Relaxed structures from a DFT study of these cases:
- an N dangling bond (backed by two Si) with added H near the interface of Si3N4 on Si(001)
- an N dangling bond (backed by two Si) near the interface of Si3N4 on Si(001)

They can include metastable forms and reference structures, such as a clean host or a free molecule. Learned potentials proposed many of the starting structures, and made any amorphous part.

A periodic cell (H18N72Si163, charge +2), relaxed in r2SCAN:
253
Lattice="11.5491 0 0 0 11.5491 0 0.5542 0.4135 28.1478" pbc="T T T"
N 6.871 3.532 0.026
Si 6.564 8.952 0.022
N 11.421 5.012 0.107
N 6.575 10.643 0.127
H 0.088 5.994 0.235
N 4.042 3.923 0.461
N 4.163 0.218 0.572
Si 9.727 0.44 0.788
Si 9.72 8.464 0.946
Si 9.929 4.546 0.963
Si 2.485 3.445 1.13
Si 5.644 3.796 1.204
Si 2.555 11.519 1.227
Si 2.813 7.724 1.319
Si 5.653 11.412 1.404
Si 5.213 7.835 1.531
Si 9.965 2.358 2.227
Si 2.127 5.663 2.343
Si 9.767 6.386 2.377
Si 5.882 5.809 2.5
Si 9.632 10.182 2.493
Si 5.997 1.917 2.576
Si 2.16 9.63 2.578
Si 2.27 1.805 2.71
Si 5.715 9.668 2.927
Si 8.036 2.158 3.728
Si 0.184 6.044 3.691
Si 0.205 2.142 3.787
Si 7.872 6.047 3.764
Si 0.095 9.88 3.764
Si 3.968 5.766 3.884
Si 7.816 9.851 3.953
Si 4.151 1.928 4.051
Si 3.836 9.74 4.215
Si 0.178 4.108 5.116
Si 7.927 4.079 5.118
Si 0.161 7.921 5.143
Si 0.161 0.221 5.198
Si 7.894 0.27 5.231
Si 7.851 7.882 5.242
Si 4.045 3.924 5.305
Si 3.956 7.692 5.317
Si 4.004 0.118 5.497
Si 9.826 4.056 6.517
Si 9.806 0.178 6.601
Si 2.063 4.029 6.564
Si 6.021 4.028 6.56
Si 5.931 7.84 6.599
Si 2.018 7.852 6.605
Si 9.803 7.86 6.551
Si 2.009 0.203 6.686
Si 6.012 0.183 6.683
Si 9.807 2.148 7.919
Si 9.807 5.949 7.936
Si 5.973 2.142 7.979
Si 2.035 2.151 7.986
Si 2.054 5.933 7.955
Si 5.962 5.927 7.959
Si 2.067 9.772 7.972
Si 5.971 9.756 7.974
Si 9.805 9.771 7.951
Si 7.905 2.148 9.314
Si 4.005 2.154 9.289
Si 11.682 2.151 9.345
Si 7.885 5.949 9.309
Si 11.707 5.938 9.331
Si 4.006 5.96 9.28
Si 7.883 9.737 9.336
Si 11.711 9.744 9.347
Si 4.017 9.771 9.3
Si 4.013 0.183 10.584
Si 7.886 0.18 10.598
Si 11.716 0.177 10.618
Si 3.992 4.069 10.67
Si 7.872 4.061 10.708
Si 11.713 4.062 10.732
Si 4.011 7.848 10.69
Si 7.869 7.82 10.733
Si 11.728 7.824 10.74
Si 2.102 0.203 11.948
Si 5.942 0.22 11.914
Si 5.907 4.088 12.033
Si 9.796 11.671 11.959
Si 2.107 4.083 12.085
Si 9.793 4.074 12.082
Si 2.119 7.829 12.115
Si 5.913 7.825 12.09
Si 9.796 7.783 12.101
Si 2.142 2.105 13.334
Si 5.874 2.125 13.297
Si 9.802 2.06 13.255
Si 9.796 9.761 13.342
Si 2.07 9.855 13.319
Si 5.974 9.864 13.263
Si 5.877 5.913 13.548
Si 2.138 5.932 13.59
Si 9.8 5.919 13.582
Si 7.843 2.023 14.52
Si 11.73 2.025 14.584
Si 4.044 10.017 14.566
Si 7.857 9.736 14.667
Si 11.708 9.774 14.708
Si 4.018 2.199 14.782
Si 7.805 5.846 14.91
Si 11.763 5.923 14.978
Si 4.023 5.923 15.107
Si 7.856 11.717 15.905
Si 4.121 8.213 15.962
Si 11.632 11.727 16.004
Si 4.015 0.282 16.106
Si 7.87 3.745 16.066
Si 11.719 3.794 16.084
Si 7.776 7.865 16.133
Si 11.837 7.976 16.235
Si 3.997 3.81 16.564
H 9.605 9.788 17.115
Si 9.682 0.68 17.281
Si 9.8 3.157 17.274
Si 9.741 8.302 17.305
Si 2.363 8.678 17.391
Si 6.029 11.703 17.385
Si 1.992 11.788 17.395
Si 5.908 8.526 17.458
Si 6.177 3.219 17.638
Si 1.81 3.311 17.726
N 6.073 10.132 18.162
N 2.102 10.246 18.242
N 6.285 1.549 18.442
N 1.625 1.639 18.465
N 2.774 7.433 18.538
N 5.659 7.374 18.729
H 6.392 6.672 18.805
N 9.813 3.998 18.859
N 6.657 4.334 18.933
N 1.343 4.526 18.928
H 11.59 7.181 18.89
H 6.764 10.093 18.923
N 4.025 5.096 19.425
Si 4.184 6.83 19.401
N 11.131 9.891 19.432
Si 9.926 11.154 19.402
Si 1.358 7.33 19.536
Si 9.821 8.714 19.611
Si 8.234 4.067 19.661
Si 11.338 4.249 19.751
Si 1.244 10.148 19.789
Si 0.786 1.368 20.047
N 8.747 10.078 20.118
N 10.672 0.876 20.211
Si 6.428 1.683 20.211
Si 5.377 4.299 20.181
Si 2.479 4.889 20.258
H 10.051 1.656 20.399
N 1.64 8.732 20.541
N 7.837 2.616 20.599
N 0.517 2.927 20.649
N 5.114 2.7 20.686
N 1.754 6.33 20.811
N 1.597 11.536 20.798
H 4.009 10.245 20.866
N 9.299 7.759 20.977
N 8.401 5.046 21.075
H 6.118 8.632 21.066
N 4.167 7.172 21.175
N 10.96 5.066 21.259
N 6.001 0.557 21.495
Si 2.589 7.725 21.523
H 6.528 5.79 21.596
Si 8.35 9.212 21.595
N 5.79 5.099 21.658
Si 9.603 6.148 21.672
N 6.625 9.213 21.733
N 3.101 4.372 21.806
N 3.994 10.392 21.877
Si 11.257 3.486 22.037
Si 8.308 3.586 21.983
Si 4.892 1.792 22.144
Si 4.295 5.702 22.207
Si 2.661 11.471 22.223
Si 5.706 10.568 22.284
N 3.178 1.573 22.354
N 9.793 2.773 22.371
H 11.602 8.764 22.481
Si 2.512 3.104 22.829
H 11.036 11.564 22.794
N 11.315 7.968 23.038
N 2.421 8.073 23.109
N 0.827 3.038 23.212
N 8.972 9.536 23.224
N 9.294 6.415 23.407
N 7.999 3.806 23.696
N 8.229 0.939 23.848
N 5.449 2.031 23.805
Si 9.825 8.08 23.818
N 2.105 10.835 23.799
N 10.9 11.52 23.803
Si 9.111 2.41 23.892
N 4.225 5.943 23.912
Si 1.111 7.423 23.922
N 6.057 10.821 23.996
N 1.362 5.781 24.084
H 4.442 7.918 24.242
Si 9.236 11.077 24.165
Si 2.676 9.243 24.309
Si 6.595 0.879 24.431
N 3.087 3.523 24.37
H 0.595 5.267 24.503
Si 8.394 5.326 24.464
Si 2.83 5.197 24.737
N 4.307 8.819 24.692
Si 11.987 2.737 24.834
Si 0.807 11.533 24.764
N 7.047 6.3 24.881
Si 5.501 5.635 25.012
N 10.278 2.506 25.068
Si 4.474 2.792 25.057
N 1.413 8.425 25.319
Si 5.563 9.768 25.277
N 1.297 1.479 25.529
N 10.104 8.389 25.547
N 5.248 4.132 25.787
N 8.823 10.836 25.848
N 11.947 4.075 25.904
N 9.116 4.889 26.002
N 11.898 10.706 26.14
N 6.589 1.005 26.182
Si 10.304 3.723 26.238
Si 11.671 9.026 26.247
N 3.934 1.725 26.308
N 6.992 8.839 26.28
Si 8.829 9.222 26.34
Si 6.773 7.072 26.437
N 2.819 5.329 26.482
N 4.769 10.57 26.529
N 5.199 6.512 26.571
Si 2.314 1.709 26.925
Si 5.048 0.63 26.989
H 4.033 10.039 26.975
Si 8.015 11.935 27.015
Si 4.448 5.054 27.061
Si 1.424 4.566 27.152
H 10.233 3.272 27.632
Si 8.586 5.088 27.665
N 7.791 6.585 27.692
Si 12.013 11.059 27.814
N 9.05 1.319 27.903
N 2.063 3.171 27.934
H 2.978 8.317 28.039
N 11.615 9.235 28.022
N 2.043 11.879 27.993
H 7.751 2.975 28.1
H 8.392 7.313 28.066
N 8.85 9.003 28.056

A periodic cell (H18N72Si163), relaxed in r2SCAN:
253
Lattice="11.5491 0 0 0 11.5491 0 0.5542 0.4135 28.1478" pbc="T T T"
N 6.829 3.508 0.027
Si 6.538 8.93 0.047
N 11.376 5.006 0.068
N 6.537 10.619 0.133
H 0.069 5.977 0.224
N 4.009 3.923 0.459
N 4.138 0.222 0.579
Si 9.695 0.444 0.79
Si 9.908 4.534 0.972
Si 9.699 8.447 0.978
Si 2.45 3.449 1.134
Si 5.612 3.787 1.212
Si 2.53 11.515 1.24
Si 2.8 7.721 1.333
Si 5.628 11.405 1.415
Si 5.194 7.824 1.555
Si 9.96 2.356 2.215
Si 2.112 5.659 2.343
Si 9.763 6.371 2.372
Si 5.873 5.798 2.508
Si 9.623 10.196 2.482
Si 5.98 1.911 2.577
Si 2.156 9.636 2.583
Si 2.254 1.804 2.705
Si 5.708 9.672 2.935
Si 8.029 2.163 3.72
Si 0.179 6.057 3.704
Si 0.194 2.151 3.792
Si 7.867 6.047 3.768
Si 0.094 9.886 3.772
Si 3.957 5.771 3.889
Si 7.82 9.851 3.954
Si 4.137 1.934 4.055
Si 3.834 9.737 4.226
Si 0.19 4.114 5.116
Si 7.935 4.081 5.116
Si 0.173 7.929 5.147
Si 0.169 0.23 5.198
Si 7.898 0.276 5.224
Si 7.859 7.888 5.238
Si 4.051 3.931 5.305
Si 3.953 7.703 5.322
Si 4.008 0.129 5.495
Si 9.836 4.07 6.518
Si 9.815 0.193 6.601
Si 2.074 4.044 6.573
Si 6.029 4.042 6.56
Si 2.032 7.854 6.623
Si 5.941 7.851 6.597
Si 9.816 7.869 6.555
Si 2.02 0.216 6.694
Si 6.021 0.202 6.681
Si 9.829 2.165 7.919
Si 9.832 5.96 7.939
Si 9.822 9.783 7.95
Si 2.06 2.168 7.996
Si 5.996 2.162 7.981
Si 2.082 5.944 7.977
Si 5.991 5.947 7.956
Si 2.086 9.783 7.979
Si 5.993 9.774 7.969
Si 4.035 2.178 9.304
Si 7.929 2.17 9.318
Si 11.732 5.95 9.343
Si 4.051 5.981 9.3
Si 7.908 5.967 9.313
Si 4.046 9.803 9.303
Si 7.905 9.764 9.339
Si 11.706 2.173 9.353
Si 0.185 9.767 9.351
Si 4.054 0.209 10.603
Si 7.923 0.208 10.607
Si 11.743 0.199 10.627
Si 4.056 4.093 10.696
Si 7.909 4.087 10.717
Si 7.904 7.844 10.733
Si 11.755 7.842 10.745
Si 4.066 7.887 10.701
Si 11.745 4.082 10.751
Si 5.99 0.246 11.936
Si 2.136 0.237 11.954
Si 9.831 11.706 11.973
Si 2.159 4.124 12.086
Si 5.971 4.094 12.082
Si 9.821 4.101 12.095
Si 9.824 7.818 12.105
Si 2.162 7.87 12.1
Si 5.971 7.875 12.114
Si 2.21 2.149 13.331
Si 9.842 2.094 13.277
Si 2.121 9.885 13.32
Si 6.061 9.914 13.314
Si 5.959 2.122 13.361
Si 9.832 9.792 13.355
Si 2.188 5.985 13.581
Si 5.924 5.958 13.562
Si 9.828 5.956 13.587
Si 7.937 2.008 14.611
Si 11.793 2.127 14.558
Si 4.102 10.027 14.555
Si 7.952 9.818 14.749
Si 11.749 9.815 14.695
Si 4.071 2.201 14.799
Si 7.845 5.92 14.928
Si 11.805 6.008 14.947
Si 4.065 5.964 15.106
Si 11.791 0.252 15.926
Si 4.153 8.247 15.982
Si 4.124 0.262 16.108
Si 7.862 3.809 16.058
Si 11.787 3.911 16.063
Si 8.061 11.752 16.118
Si 7.829 7.931 16.185
Si 11.843 8.025 16.241
Si 4.035 3.843 16.554
Si 9.835 3.342 17.192
H 9.721 9.888 17.235
Si 10.037 0.937 17.325
Si 2.092 11.776 17.337
Si 9.779 8.391 17.383
Si 2.351 8.668 17.369
Si 6.117 11.698 17.411
Si 5.935 8.547 17.483
Si 6.185 3.233 17.647
Si 1.865 3.363 17.701
N 6.083 10.142 18.222
N 1.996 10.241 18.217
N 1.729 1.669 18.363
N 6.279 1.566 18.453
N 2.791 7.403 18.504
N 5.667 7.367 18.727
N 9.772 4.067 18.829
H 6.437 6.725 18.885
H 11.633 7.244 18.889
N 6.642 4.34 18.956
N 1.334 4.463 19
H 6.774 10.091 18.983
N 10.506 0.804 19.152
N 4.016 5.089 19.439
Si 4.197 6.819 19.388
H 10.018 1.625 19.526
Si 1.4 7.362 19.536
Si 8.213 4.059 19.676
Si 11.287 4.213 19.741
Si 9.736 8.764 19.707
Si 0.746 1.326 19.775
N 11.084 9.834 19.831
Si 1.207 10.126 19.798
Si 6.411 1.658 20.215
Si 5.362 4.276 20.192
Si 2.47 4.915 20.269
N 8.661 10.041 20.308
N 11.791 2.731 20.521
N 1.804 8.764 20.5
N 7.82 2.588 20.588
Si 10.071 11.118 20.587
N 5.096 2.677 20.693
N 1.491 11.584 20.718
N 1.749 6.356 20.82
H 3.954 10.234 20.846
N 9.2 7.678 21.012
N 8.392 4.987 21.117
N 4.187 7.144 21.183
N 10.954 4.975 21.272
H 5.925 8.453 21.31
N 5.97 0.523 21.497
Si 2.624 7.731 21.529
H 6.527 5.727 21.636
N 5.773 5.053 21.681
Si 9.591 6.092 21.704
Si 8.222 9.084 21.694
N 3.067 4.357 21.803
N 6.494 9.126 21.824
N 3.917 10.404 21.852
Si 11.184 3.345 21.987
Si 8.282 3.518 22.001
Si 4.864 1.763 22.144
Si 4.282 5.672 22.214
Si 2.578 11.486 22.186
N 3.145 1.562 22.328
Si 5.632 10.543 22.299
N 9.735 2.679 22.4
H 11.524 8.778 22.515
Si 2.482 3.083 22.817
H 10.89 11.533 22.816
N 11.269 7.946 23.037
N 2.395 8.07 23.106
N 0.793 2.967 23.15
N 8.877 9.439 23.309
N 9.302 6.343 23.447
N 7.963 3.751 23.716
N 5.404 2.008 23.806
N 2.036 10.829 23.763
N 10.833 11.47 23.849
N 8.178 0.891 23.885
Si 9.069 2.352 23.925
N 4.199 5.923 23.913
Si 1.082 7.412 23.906
Si 9.793 8.022 23.863
N 5.985 10.812 24.011
N 1.342 5.769 24.053
Si 9.18 11.021 24.198
H 4.384 7.901 24.271
Si 2.63 9.246 24.302
N 3.041 3.503 24.361
H 0.566 5.246 24.445
Si 6.545 0.856 24.453
Si 8.373 5.264 24.487
Si 2.797 5.183 24.731
N 4.258 8.813 24.7
Si 11.966 2.715 24.8
Si 0.749 11.512 24.769
N 7.03 6.257 24.886
Si 5.477 5.609 25.014
N 10.264 2.477 25.068
Si 4.429 2.769 25.058
N 1.376 8.412 25.306
Si 5.521 9.749 25.297
N 1.265 1.46 25.518
N 10.087 8.353 25.584
N 5.204 4.109 25.782
N 11.937 4.063 25.858
N 8.783 10.801 25.883
N 9.092 4.831 26.023
N 6.547 0.987 26.197
Si 10.305 3.687 26.245
N 11.894 10.68 26.157
N 3.894 1.703 26.305
N 6.958 8.808 26.292
Si 11.649 9.005 26.269
Si 6.752 7.044 26.441
Si 8.801 9.188 26.369
N 2.788 5.322 26.47
N 4.727 10.554 26.545
N 5.173 6.492 26.56
Si 2.274 1.694 26.928
Si 5.009 0.616 27.005
H 4.007 10.017 27.009
Si 7.979 11.915 27.037
Si 1.391 4.553 27.131
Si 4.413 5.041 27.06
H 10.309 3.237 27.636
Si 8.562 5.05 27.683
N 7.774 6.552 27.686
Si 11.983 11.052 27.829
N 9.01 1.318 27.901
N 2.031 3.166 27.923
N 11.588 9.223 28.039
N 2.017 11.871 28.001
H 7.719 2.952 28.122
H 8.358 7.284 28.082
H 2.975 8.322 28.05
N 8.819 8.971 28.081
